Relaxed point defects in LiCu3P4Y8O8 (P-3m1)

Each is one defect in a periodic cell, named by the atoms that it adds and removes. Nearby atoms may have rearranged, and its site needn't be the most stable one. Unless it was free, the lattice is the bulk crystal's, which may come from another functional.

P in place of one Y atom (Cu18Li6O48P25Y47, charge -4), loosely relaxed in r2SCAN:
144
Lattice="11.6312 6.7153 0 0 13.4305 0 0 0 14.1028" pbc="T T T"
O 6.779 10.557 0.486
O 9.761 15.637 0.515
O 1.95 1.129 0.84
O 3.874 4.463 0.84
O 5.839 7.733 0.827
O 0.092 11.219 0.827
O 5.669 14.636 0.849
O 0.159 4.384 0.891
O 1.999 7.83 0.859
O 9.724 7.787 0.86
O 7.741 4.533 0.971
O 3.811 11.174 0.969
Y 5.787 5.568 1.443
Y 3.952 8.934 1.426
Y 7.721 8.865 1.383
Y 0.068 9.023 1.385
Y 1.942 12.349 1.443
Y 5.827 12.336 1.385
Y 7.737 15.635 1.386
Y 9.745 18.979 1.43
Y 0.017 2.264 1.494
Y 3.835 2.264 1.451
Y 1.923 5.568 1.494
P 8.542 12.952 1.666
Li 10.587 11.795 2.176
Li 3.924 11.18 3.243
Cu 7.919 11.207 3.242
Li 7.788 17.87 3.234
Cu 9.757 14.395 3.253
P 3.922 6.718 3.534
Cu 1.98 7.842 3.542
Cu 9.705 7.795 3.545
P 0.019 13.391 3.534
P 1.929 3.364 3.577
Cu 3.881 4.469 3.583
P 7.772 6.688 3.56
Cu 5.856 7.857 3.572
P 1.972 10.07 3.564
P 5.918 10.1 3.578
Cu 0 11.145 3.571
P 3.884 13.425 3.558
Cu 1.945 14.55 3.583
Cu 5.813 14.549 3.563
P 9.72 16.688 3.581
P 5.824 16.783 3.56
P 0.093 6.666 3.656
P 9.782 10.017 3.662
P 7.738 13.436 3.732
Y 0.012 2.273 5.633
Y 1.914 5.569 5.632
Y 5.859 5.581 5.63
Y 0.002 8.884 5.621
Y 7.815 8.987 5.621
Y 5.861 12.248 5.644
Y 1.972 12.28 5.63
Y 9.763 12.269 5.61
Y 3.899 15.657 5.632
Y 7.829 15.662 5.643
Y 3.913 8.953 5.653
Y 9.71 18.994 5.653
O 3.912 4.457 6.213
O 1.995 7.839 6.248
O 5.85 7.821 6.213
O 9.715 7.782 6.247
O 0.027 11.168 6.214
O 3.898 11.171 6.204
O 1.974 14.528 6.213
O 5.853 14.526 6.21
O 7.782 17.9 6.206
O 0.047 4.45 6.267
O 7.779 11.165 6.276
O 9.727 14.541 6.275
O 0.023 2.204 7.912
O 1.979 5.593 7.912
O 5.836 5.589 7.891
O 0.027 8.938 7.92
O 3.938 8.948 7.921
O 7.78 8.936 7.919
O 1.955 12.295 7.891
O 5.827 12.29 7.907
O 9.723 12.293 7.886
O 3.895 15.658 7.911
O 7.778 15.668 7.906
O 9.727 18.975 7.922
Y 0.002 4.474 8.514
Y 3.895 4.453 8.465
Y 1.944 7.834 8.488
Y 5.88 7.832 8.47
Y 9.695 7.829 8.488
Y 0.034 11.136 8.47
Y 3.9 11.188 8.478
Y 7.81 11.174 8.512
Y 1.967 14.544 8.465
Y 5.836 14.538 8.469
Y 9.734 14.509 8.511
Y 7.768 17.888 8.479
P 5.819 3.36 10.528
P 0.016 6.696 10.531
P 7.777 6.67 10.522
P 1.989 10.073 10.522
P 9.717 10.065 10.528
P 3.876 13.427 10.526
Cu 0.012 2.224 10.578
P 1.93 3.362 10.556
Cu 1.956 5.593 10.579
Cu 5.836 5.584 10.581
P 3.904 6.71 10.61
Cu 3.923 8.951 10.567
P 5.856 10.071 10.612
Cu 1.959 12.299 10.58
Cu 5.815 12.31 10.587
P 0.018 13.409 10.609
P 7.752 13.431 10.561
Cu 7.756 15.669 10.586
P 9.715 16.753 10.612
Cu 9.718 18.988 10.566
Cu 9.701 12.304 10.75
Li 3.867 2.244 10.821
Li 0.062 8.921 10.986
Li 7.814 8.916 10.985
Y 1.904 1.117 12.688
Y 3.862 4.509 12.687
Y 2.045 7.785 12.704
Y 5.837 7.814 12.692
Y 9.789 7.767 12.705
Y 0.03 11.187 12.689
Y 3.902 11.186 12.728
Y 5.753 14.589 12.686
Y 7.771 17.888 12.727
Y 7.68 11.219 12.762
Y 11.595 11.21 12.78
Y 9.635 14.589 12.759
O 7.872 8.78 13.036
O 0.208 8.943 13.039
O 3.808 2.279 13.118
O 9.663 12.322 13.084
O 5.689 12.455 13.207
O 7.578 15.705 13.209
O 0.006 2.226 13.288
O 1.951 5.597 13.287
O 5.831 5.552 13.263
O 3.928 8.955 13.286
O 1.981 12.321 13.263
O 9.715 18.98 13.289

P in place of one Y atom (Cu18Li6O48P25Y47, charge -6), loosely relaxed in r2SCAN:
144
Lattice="11.6312 6.7153 0 0 13.4305 0 0 0 14.1028" pbc="T T T"
O 1.919 1.129 0.835
O 3.86 4.488 0.836
O 1.915 7.843 0.825
O 5.754 7.818 0.842
O 9.673 7.853 0.825
O 7.75 11.031 0.839
O 5.665 14.636 0.829
O 9.829 14.632 0.838
O 11.613 17.968 0.842
O 0.004 4.474 0.868
O 7.75 4.542 0.979
O 3.817 11.165 0.979
Y 3.812 2.277 1.376
Y 5.762 5.595 1.429
Y 9.702 5.655 1.415
Y 3.831 8.918 1.414
Y 7.735 8.906 1.388
Y 0.033 8.992 1.385
Y 9.63 12.347 1.413
Y 1.909 12.358 1.43
Y 5.972 12.394 1.353
Y 7.758 15.493 1.353
Y 1.858 5.583 1.471
Y 11.603 9.028 1.472
Li 3.9 11.209 3.061
Li 7.751 17.878 3.062
P 1.943 3.355 3.464
P 3.845 6.71 3.54
P 7.725 6.702 3.52
P 11.619 6.745 3.539
Cu 5.785 7.826 3.529
P 1.935 10.103 3.521
P 5.804 10.065 3.531
P 9.673 10.07 3.473
Cu 7.747 11.183 3.525
P 3.889 13.431 3.507
P 7.766 13.423 3.496
P 11.623 13.449 3.468
Cu 5.82 14.545 3.477
Cu 9.695 14.559 3.522
P 5.823 16.775 3.504
P 9.695 16.802 3.53
Cu 11.624 17.935 3.527
Cu 1.945 1.127 3.564
Cu 3.874 4.464 3.568
Cu 9.658 7.847 3.592
Cu 1.91 7.856 3.592
Li 11.625 11.198 3.955
Y 5.822 5.565 5.636
Y 9.646 5.606 5.62
Y 3.843 8.991 5.621
Y 7.666 8.963 5.621
Y 1.964 12.321 5.634
Y 5.814 12.285 5.609
Y 3.974 15.613 5.622
Y 7.77 15.682 5.608
Y 11.579 15.737 5.622
Y 0.028 2.16 5.746
Y 2.025 5.612 5.75
Y 9.692 12.315 5.765
O 0.008 4.474 5.921
O 3.98 4.329 6.123
O 9.482 7.837 6.124
O 1.828 8.01 6.125
O 2.109 14.538 6.125
O 5.757 7.828 6.191
O 3.89 11.215 6.169
O 7.731 11.151 6.187
O 5.906 14.494 6.185
O 9.713 14.594 6.187
O 7.747 17.883 6.169
O 11.607 17.958 6.192
O 2.925 6.209 7.586
O 11.587 7.848 7.608
O 5.898 5.595 7.876
O 9.612 5.562 7.879
O 7.66 8.94 7.911
O 3.864 9.047 7.879
O 1.971 12.249 7.876
O 5.815 12.29 7.883
O 9.365 12.501 7.906
O 4.029 15.578 7.896
O 7.77 15.677 7.884
O 11.596 15.749 7.912
Y 3.886 4.41 8.447
Y 9.61 7.776 8.441
Y 1.954 7.93 8.44
Y 2 14.583 8.447
Y 5.743 7.81 8.454
Y 3.883 11.223 8.479
Y 7.731 11.16 8.495
Y 5.863 14.52 8.489
Y 9.707 14.585 8.495
Y 7.739 17.884 8.479
Y 11.614 17.969 8.457
P 1.115 3.85 8.732
Cu 1.805 5.558 10.263
Cu 11.604 9.094 10.267
Cu 9.713 12.299 10.42
Cu 5.763 5.596 10.557
Cu 9.68 5.656 10.591
P 3.794 6.685 10.646
P 7.7 6.715 10.563
P 11.616 6.802 10.646
Cu 3.82 8.936 10.591
P 1.911 10.117 10.559
P 5.758 10.056 10.572
Cu 5.808 12.288 10.629
Cu 1.911 12.355 10.555
P 3.879 13.415 10.566
P 7.747 13.433 10.646
Cu 7.773 15.686 10.629
P 5.832 16.791 10.566
P 9.68 16.846 10.571
P 2 3.326 10.744
P 9.635 10.082 10.682
P 11.592 13.475 10.693
Li 7.703 8.965 10.966
Li 11.595 15.707 10.983
Li 3.947 15.63 11.058
Y 1.852 1.126 12.686
Y 0.003 4.477 12.653
Y 3.828 4.549 12.687
Y 7.742 4.544 12.716
Y 1.896 7.768 12.665
Y 5.748 7.821 12.685
Y 9.726 7.906 12.665
Y 3.81 11.17 12.717
Y 7.787 11.339 12.732
Y 9.579 14.443 12.732
Y 5.963 14.464 12.734
Y 11.607 17.974 12.685
O 3.804 2.282 13.114
O 7.687 8.88 13.161
O 0.031 9.05 13.158
O 1.931 5.608 13.332
O 5.801 5.603 13.289
O 9.67 5.626 13.278
O 3.843 8.959 13.277
O 11.615 8.956 13.33
O 5.661 12.228 13.262
O 1.923 12.322 13.29
O 9.786 12.251 13.299
O 7.747 15.843 13.262

P in place of one Y atom (Cu18Li6O48P25Y47, charge -3, atomic moments summing to 0.7 μB), loosely relaxed in r2SCAN:
144
Lattice="11.6312 6.7153 0 0 13.4305 0 0 0 14.1028" pbc="T T T"
O 6.935 10.628 0.556
O 9.77 15.543 0.555
O 1.949 1.125 0.839
O 3.876 4.462 0.839
O 5.831 7.747 0.823
O 9.729 7.782 0.85
O 0.084 11.22 0.823
O 5.674 14.63 0.843
O 0.167 4.38 0.882
O 2 7.826 0.85
O 7.749 4.532 0.976
O 3.827 11.167 0.975
Y 3.833 2.262 1.431
Y 5.787 5.573 1.429
Y 7.737 8.844 1.369
Y 3.936 8.923 1.416
Y 0.084 9.021 1.37
Y 1.944 12.345 1.43
Y 5.837 12.347 1.377
Y 7.732 15.631 1.378
Y 9.748 18.988 1.416
Y 0.018 2.263 1.476
Y 1.925 5.566 1.477
P 8.559 12.966 1.69
Li 10.59 11.792 2.154
Li 3.933 11.179 3.21
Li 7.793 17.865 3.208
Cu 7.91 11.21 3.266
Cu 9.755 14.405 3.268
P 3.921 6.719 3.534
P 0.018 13.389 3.535
P 1.923 3.366 3.576
Cu 3.883 4.464 3.58
P 0.089 6.672 3.638
P 7.775 6.689 3.562
Cu 1.983 7.835 3.559
Cu 9.714 7.796 3.56
Cu 5.861 7.851 3.573
P 9.773 10.016 3.636
P 1.97 10.066 3.562
P 5.915 10.096 3.604
Cu 0.008 11.143 3.573
P 3.882 13.429 3.56
Cu 1.951 14.55 3.579
Cu 5.813 14.55 3.571
P 9.722 16.69 3.603
P 5.819 16.783 3.56
P 7.721 13.448 3.701
Y 0.013 2.27 5.64
Y 1.916 5.567 5.639
Y 5.854 5.583 5.646
Y 7.809 8.988 5.629
Y 1.969 12.283 5.645
Y 9.761 12.27 5.636
Y 11.628 15.602 5.628
Y 3.893 15.659 5.644
Y 3.911 8.955 5.662
Y 5.841 12.249 5.662
Y 7.82 15.677 5.661
Y 9.707 18.994 5.662
O 3.907 4.459 6.215
O 1.988 7.836 6.244
O 5.849 7.82 6.216
O 9.715 7.788 6.243
O 0.029 11.169 6.216
O 3.891 11.174 6.213
O 1.967 14.531 6.216
O 5.851 14.529 6.207
O 7.775 17.903 6.213
O 0.034 4.455 6.262
O 7.782 11.181 6.268
O 9.715 14.528 6.268
O 0.021 2.211 7.911
O 1.971 5.59 7.91
O 5.831 5.589 7.9
O 0.02 8.936 7.916
O 3.931 8.949 7.921
O 7.778 8.943 7.916
O 1.951 12.299 7.899
O 5.827 12.291 7.91
O 9.721 12.294 7.896
O 3.893 15.659 7.914
O 7.775 15.667 7.91
O 9.723 18.98 7.921
Y -0.001 4.476 8.52
Y 3.89 4.455 8.473
Y 1.94 7.832 8.489
Y 5.875 7.836 8.476
Y 9.694 7.832 8.489
Y 0.028 11.137 8.476
Y 3.897 11.189 8.488
Y 7.806 11.175 8.518
Y 1.964 14.547 8.473
Y 5.831 14.539 8.476
Y 9.732 14.511 8.517
Y 7.766 17.89 8.488
P 5.818 3.358 10.533
P 0.016 6.7 10.533
P 7.774 6.67 10.52
P 1.985 10.075 10.52
P 9.713 10.064 10.534
P 3.876 13.426 10.533
Cu 0.009 2.226 10.58
P 1.929 3.361 10.556
Cu 1.953 5.592 10.58
Cu 5.832 5.583 10.571
P 3.901 6.709 10.607
Cu 3.918 8.95 10.561
P 5.852 10.069 10.606
Cu 1.957 12.301 10.571
Cu 5.816 12.308 10.587
P 0.016 13.41 10.606
P 7.752 13.43 10.564
Cu 7.755 15.668 10.587
P 9.712 16.756 10.607
Cu 9.716 18.991 10.562
Cu 9.702 12.305 10.745
Li 3.866 2.243 10.827
Li 0.057 8.926 10.981
Li 7.805 8.915 10.981
Y 1.904 1.113 12.682
Y 3.864 4.506 12.683
Y 2.041 7.788 12.693
Y 5.827 7.803 12.677
Y 9.783 7.766 12.692
Y 0.032 11.196 12.677
Y 3.899 11.188 12.717
Y 5.761 14.579 12.68
Y 7.766 17.888 12.717
Y 7.702 11.214 12.751
Y 11.599 11.209 12.77
Y 9.645 14.583 12.752
O 7.852 8.774 13.039
O 0.202 8.956 13.039
O 3.812 2.274 13.119
O 9.668 12.324 13.087
O 5.702 12.432 13.212
O 7.59 15.705 13.212
O 0.004 2.222 13.279
O 1.954 5.599 13.279
O 5.832 5.553 13.264
O 3.928 8.96 13.281
O 1.984 12.316 13.264
O 9.711 18.976 13.282

P in place of one Y atom (Cu18Li6O48P25Y47, charge -5, atomic moments summing to 0.6 μB), relaxed in r2SCAN:
144
Lattice="11.6312 6.7153 0 0 13.4305 0 0 0 14.1028" pbc="T T T"
O 1.934 1.13 0.827
O 3.867 4.474 0.827
O 5.763 7.826 0.841
O 1.902 7.85 0.822
O 9.661 7.857 0.822
O 7.741 11.084 0.828
O 5.713 14.609 0.821
O 9.78 14.613 0.827
O 11.613 17.958 0.841
O 11.622 11.198 0.86
O 7.748 4.509 0.985
O 3.846 11.179 0.986
Y 3.83 2.264 1.383
Y 5.76 5.599 1.43
Y 9.701 5.656 1.415
Y 3.829 8.915 1.415
Y 7.736 8.929 1.396
Y 0.011 8.983 1.394
Y 9.677 12.319 1.436
Y 1.91 12.358 1.429
Y 5.91 12.361 1.38
Y 7.758 15.562 1.38
Y 1.87 5.582 1.469
Y 11.608 9.022 1.468
Li 3.884 11.201 3.094
Li 7.75 17.896 3.095
P 1.945 3.354 3.449
P 3.843 6.709 3.532
P 7.726 6.714 3.512
P 11.619 6.746 3.532
Cu 5.782 7.829 3.527
P 1.926 10.096 3.513
P 5.803 10.067 3.53
P 9.676 10.076 3.464
Cu 7.748 11.187 3.533
P 3.89 13.431 3.502
P 7.765 13.424 3.488
P 11.62 13.444 3.46
Cu 5.823 14.544 3.483
Cu 9.693 14.556 3.532
P 5.823 16.775 3.5
P 9.692 16.801 3.529
Cu 11.62 17.937 3.526
Cu 1.945 1.127 3.566
Cu 3.874 4.464 3.568
Cu 1.906 7.85 3.592
Cu 9.662 7.853 3.592
Li 0.002 4.478 3.966
Y 5.82 5.573 5.638
Y 9.646 5.613 5.623
Y 3.835 8.983 5.625
Y 7.667 8.962 5.627
Y 1.96 12.318 5.637
Y 5.812 12.288 5.613
Y 3.971 15.611 5.623
Y 7.773 15.682 5.612
Y 11.578 15.74 5.626
Y 0.033 2.157 5.747
Y 2.035 5.61 5.749
Y 9.695 12.31 5.77
O 0.012 4.473 5.92
O 3.982 4.326 6.123
O 9.486 7.847 6.127
O 1.818 8.002 6.128
O 2.112 14.535 6.126
O 5.756 7.832 6.191
O 3.891 11.212 6.166
O 7.729 11.152 6.188
O 5.906 14.497 6.184
O 9.714 14.59 6.188
O 7.746 17.884 6.164
O 11.604 17.96 6.193
O 2.951 6.22 7.58
O 11.59 7.818 7.599
O 5.9 5.593 7.878
O 9.61 5.557 7.882
O 7.662 8.94 7.92
O 3.867 9.05 7.883
O 1.977 12.247 7.879
O 5.813 12.294 7.888
O 9.369 12.498 7.913
O 4.026 15.581 7.9
O 7.767 15.678 7.888
O 11.596 15.75 7.919
Y 3.893 4.415 8.446
Y 9.611 7.766 8.442
Y 1.961 7.933 8.443
Y 1.999 14.574 8.446
Y 5.741 7.806 8.451
Y 3.884 11.22 8.478
Y 7.727 11.159 8.493
Y 5.858 14.524 8.486
Y 9.707 14.589 8.494
Y 7.739 17.885 8.478
Y 11.619 17.976 8.455
P 1.115 3.848 8.722
Cu 1.804 5.56 10.263
Cu 11.599 9.094 10.266
Cu 9.715 12.298 10.405
Cu 5.762 5.596 10.557
Cu 9.683 5.65 10.591
P 3.794 6.685 10.65
P 7.703 6.706 10.574
Cu 3.825 8.936 10.591
P 1.92 10.12 10.571
P 5.761 10.059 10.583
Cu 5.81 12.293 10.618
Cu 1.911 12.357 10.556
P 3.878 13.419 10.573
Cu 7.769 15.682 10.618
P 5.83 16.792 10.573
P 9.679 16.84 10.582
P 1.983 3.335 10.747
P 11.615 6.802 10.651
P 9.634 10.084 10.685
P 7.749 13.432 10.659
P 11.592 13.475 10.694
Li 7.704 8.95 10.938
Li 3.927 15.642 11.029
Li 11.609 15.713 10.954
Y 11.614 11.201 12.649
Y 1.849 1.122 12.683
Y 7.741 4.519 12.709
Y 3.83 4.554 12.684
Y 1.903 7.772 12.667
Y 5.748 7.82 12.688
Y 9.725 7.899 12.667
Y 3.832 11.184 12.709
Y 7.785 11.277 12.704
Y 5.897 14.501 12.707
Y 9.631 14.478 12.704
Y 11.609 17.972 12.689
O 3.832 2.266 13.103
O 7.685 8.909 13.159
O 0.006 9.035 13.157
O 1.925 5.607 13.33
O 5.814 5.598 13.292
O 9.66 5.615 13.28
O 3.846 8.974 13.28
O 11.614 8.959 13.328
O 1.934 12.313 13.292
O 5.707 12.261 13.271
O 9.734 12.285 13.307
O 7.74 15.787 13.271

P in place of one Cu atom (Cu17Li6O48P25Y48, charge +2), relaxed in r2SCAN:
144
Lattice="11.6312 6.7153 0 0 13.4305 0 0 0 14.1028" pbc="T T T"
O 5.79 14.564 0.667
O 3.889 4.456 0.808
O 1.929 7.842 0.835
O 5.83 7.85 0.815
O 9.682 7.835 0.835
O 7.754 11.189 0.813
O 1.964 14.548 0.808
O 9.694 14.55 0.814
O 11.625 17.888 0.815
O 0.016 4.468 0.961
O 3.886 11.218 0.958
O 7.735 17.886 0.958
Y 5.841 12.348 1.331
Y 7.733 15.627 1.333
Y 3.884 15.665 1.279
Y 0.006 2.209 1.401
Y 1.966 5.606 1.399
Y 5.801 5.633 1.368
Y 3.882 8.942 1.408
Y 7.756 8.957 1.379
Y 1.9 12.304 1.367
Y 9.7 12.306 1.371
Y 11.625 15.666 1.38
Y 9.705 19.025 1.409
Li 3.922 11.224 3.246
Li 7.749 17.854 3.243
Li 11.626 11.195 3.259
P 1.957 3.345 3.536
Cu 3.902 4.426 3.531
P 3.899 6.676 3.5
P 7.75 6.693 3.53
Cu 1.94 7.833 3.537
Cu 5.822 7.828 3.535
Cu 9.697 7.829 3.537
P 1.958 10.089 3.53
P 5.828 10.054 3.541
P 9.661 10.077 3.531
Cu 0.009 11.187 3.535
Cu 7.722 11.208 3.532
P 0.049 13.431 3.5
P 7.807 13.396 3.492
P 3.953 13.5 3.533
P 11.609 13.456 3.531
Cu 2.002 14.548 3.533
P 5.85 14.538 3.539
Cu 9.655 14.566 3.532
P 5.79 16.704 3.534
P 9.714 16.787 3.542
Y 3.884 8.982 5.648
Y 9.67 19.005 5.648
Y 0.004 2.245 5.655
Y 1.934 5.589 5.656
Y 5.823 5.614 5.693
Y 7.753 8.96 5.653
Y 1.926 12.293 5.694
Y 5.807 12.332 5.727
Y 9.727 12.292 5.679
Y 7.729 15.665 5.727
Y 11.622 15.666 5.653
Y 3.884 15.666 5.75
O 0.014 4.469 6.188
O 3.888 4.468 6.222
O 7.73 4.462 6.194
O 1.94 7.838 6.193
O 5.818 7.839 6.216
O 9.692 7.828 6.193
O 3.878 11.219 6.193
O 7.753 11.208 6.218
O 1.953 14.543 6.221
O 9.676 14.542 6.218
O 11.627 17.903 6.216
O 5.795 14.56 6.385
O 1.94 5.602 7.898
O 5.814 5.61 7.919
O 9.681 5.593 7.895
O 0 8.949 7.917
O 11.627 8.948 7.898
O 3.873 8.965 7.895
O 7.757 8.954 7.917
O 1.924 12.304 7.92
O 5.818 12.285 7.944
O 9.705 12.303 7.913
O 7.775 15.679 7.944
O 3.841 2.258 7.978
Y 1.93 1.123 8.505
Y 0.005 4.473 8.485
Y 3.868 4.48 8.504
Y 7.754 4.483 8.494
Y 1.925 7.846 8.473
Y 9.676 7.839 8.472
Y 5.826 7.856 8.49
Y 3.872 11.188 8.494
Y 7.763 11.169 8.496
Y 9.714 14.553 8.495
Y 11.616 17.886 8.491
Y 5.794 14.56 8.573
P 1.909 3.374 10.57
P 5.826 3.373 10.575
Cu 1.933 5.607 10.568
Cu 5.814 5.604 10.566
Cu 9.688 5.602 10.567
P 3.87 6.721 10.605
P 7.751 6.705 10.568
P 11.621 6.716 10.606
Cu 3.869 8.954 10.567
Cu 11.619 8.952 10.568
P 1.944 10.078 10.568
P 5.803 10.065 10.572
P 9.697 10.077 10.568
Cu 1.929 12.307 10.567
Cu 5.817 12.295 10.565
Cu 9.701 12.305 10.566
P 3.868 13.411 10.574
P 7.76 13.426 10.603
P 11.627 13.422 10.568
Cu 7.767 15.675 10.566
P 9.692 16.8 10.572
Li 3.857 2.249 10.826
Li 7.757 8.948 10.842
Li 0.005 8.951 10.841
Y 1.902 1.102 12.647
Y 3.872 4.516 12.647
Y 5.831 14.539 12.58
Y 0.007 4.471 12.678
Y 7.755 4.481 12.672
Y 1.959 7.826 12.675
Y 5.792 7.837 12.66
Y 9.709 7.82 12.675
Y 3.874 11.189 12.673
Y 7.763 11.205 12.653
Y 9.683 14.535 12.654
Y 11.616 17.924 12.659
O 3.847 2.255 13.096
O 0.003 8.949 13.144
O 7.759 8.951 13.144
O 5.807 12.281 13.233
O 7.774 15.691 13.234
O 1.926 5.591 13.275
O 5.832 5.602 13.257
O 9.667 5.586 13.281
O 3.871 8.98 13.28
O 11.629 8.966 13.277
O 1.941 12.292 13.257
O 9.72 12.295 13.258

Li in place of one O atom (Cu18Li7O47P24Y48, charge +1), loosely relaxed in r2SCAN:
144
Lattice="11.6312 6.7153 0 0 13.4305 0 0 0 14.1028" pbc="T T T"
Li 7.461 13.591 0.135
O 1.885 1.114 0.836
O 3.856 4.527 0.836
O 7.767 4.532 0.821
O 1.913 7.843 0.831
O 5.816 7.84 0.842
O 9.672 7.852 0.831
O 3.833 11.152 0.821
O 7.755 11.208 0.836
O 9.684 14.542 0.837
O 11.625 17.906 0.842
O 11.621 11.198 0.971
Y 1.955 5.625 1.422
Y 5.825 5.582 1.437
Y 9.683 5.621 1.435
Y 3.851 8.949 1.435
Y 11.614 8.926 1.423
Y 0 8.963 1.408
Y 7.747 8.951 1.408
Y 1.954 12.309 1.437
Y 3.737 2.32 1.468
Y 9.704 12.305 1.486
Y 5.7 12.086 1.557
Y 7.891 15.877 1.555
Cu 5.843 14.534 2.757
Li 0.004 4.474 3.275
P 1.95 3.352 3.541
P 3.868 6.713 3.548
P 7.754 6.726 3.504
P 11.628 6.726 3.549
Cu 1.927 7.839 3.535
Cu 5.809 7.822 3.519
Cu 9.682 7.842 3.534
P 5.811 10.043 3.517
P 1.931 10.068 3.503
Cu 0.009 11.203 3.519
P 3.917 13.451 3.508
P 5.818 16.744 3.509
P 9.718 16.806 3.517
Cu 3.897 4.476 3.562
P 9.677 10.069 3.552
Cu 7.746 11.194 3.561
P 7.733 13.443 3.556
P 11.627 13.446 3.552
Cu 1.948 14.533 3.561
Cu 9.687 14.555 3.561
Li 7.743 4.491 3.951
Li 3.859 11.195 3.963
Y 1.904 5.59 5.628
Y 5.773 5.616 5.646
Y 7.747 8.952 5.646
Y 11.617 8.988 5.628
Y 1.9 12.34 5.645
Y 9.694 12.311 5.636
Y 5.851 12.379 5.6
Y 7.715 15.607 5.6
Y 3.903 15.653 5.609
Y 11.63 15.676 5.645
Y 9.726 5.632 5.655
Y 3.863 8.903 5.655
O 7.751 4.489 6.068
O 3.864 11.188 6.067
O 1.944 1.144 6.216
O 3.859 4.458 6.216
O 1.92 7.836 6.231
O 5.808 7.832 6.233
O 9.681 7.848 6.23
O 7.746 11.183 6.211
O 11.622 11.198 6.192
O 5.793 14.563 6.222
O 9.697 14.561 6.212
O 11.629 17.915 6.232
O 1.92 5.604 7.896
O 5.818 5.59 7.89
O 9.668 5.587 7.899
O 3.871 8.977 7.899
O 7.737 8.958 7.932
O 11.612 8.967 7.896
O 1.946 12.313 7.889
O 5.789 12.311 7.873
O 9.686 12.315 7.9
O 7.743 15.693 7.875
O 11.618 15.683 7.932
O 3.87 2.24 8.037
Y 7.747 4.484 8.429
Y 3.868 11.192 8.427
Y 1.88 1.117 8.454
Y 3.851 4.525 8.453
Y 1.905 7.85 8.495
Y 5.824 7.851 8.496
Y 9.662 7.853 8.495
Y 7.748 11.18 8.471
Y 11.615 11.202 8.477
Y 5.842 14.536 8.455
Y 9.701 14.56 8.472
Y 11.622 17.893 8.496
Li 3.853 2.252 10.15
Cu 5.798 12.324 10.545
P 7.738 13.44 10.549
Cu 7.735 15.679 10.548
P 1.921 3.367 10.617
P 5.802 3.371 10.608
Cu 1.919 5.601 10.589
Cu 5.796 5.596 10.568
Cu 9.68 5.595 10.571
P 3.859 6.723 10.578
P 7.734 6.697 10.565
P 11.614 6.728 10.579
Cu 3.872 8.965 10.572
Cu 11.617 8.969 10.589
P 1.944 10.097 10.563
P 5.794 10.101 10.601
P 9.683 10.089 10.575
Cu 1.928 12.328 10.568
Cu 9.677 12.32 10.568
P 3.857 13.434 10.606
P 11.612 13.43 10.577
P 9.657 16.793 10.599
Li 7.738 8.946 10.884
Li 11.629 15.687 10.885
Y 5.677 14.628 12.505
Y 1.936 1.139 12.679
Y 3.859 4.467 12.681
Y 7.729 4.489 12.67
Y 1.956 7.825 12.686
Y 5.768 7.81 12.701
Y 9.709 7.826 12.686
Y 3.854 11.21 12.671
Y 7.744 11.193 12.664
Y 11.604 11.208 12.709
Y 9.686 14.558 12.666
Y 11.627 17.959 12.701
O 7.739 8.955 13.142
O 11.624 15.682 13.141
O 3.876 2.238 13.309
O 1.898 5.595 13.271
O 5.808 5.586 13.259
O 9.686 5.61 13.262
O 3.863 8.952 13.261
O 11.612 8.99 13.273
O 1.942 12.323 13.259
O 9.633 12.347 13.301
O 5.942 12.526 13.401
O 7.631 15.447 13.402
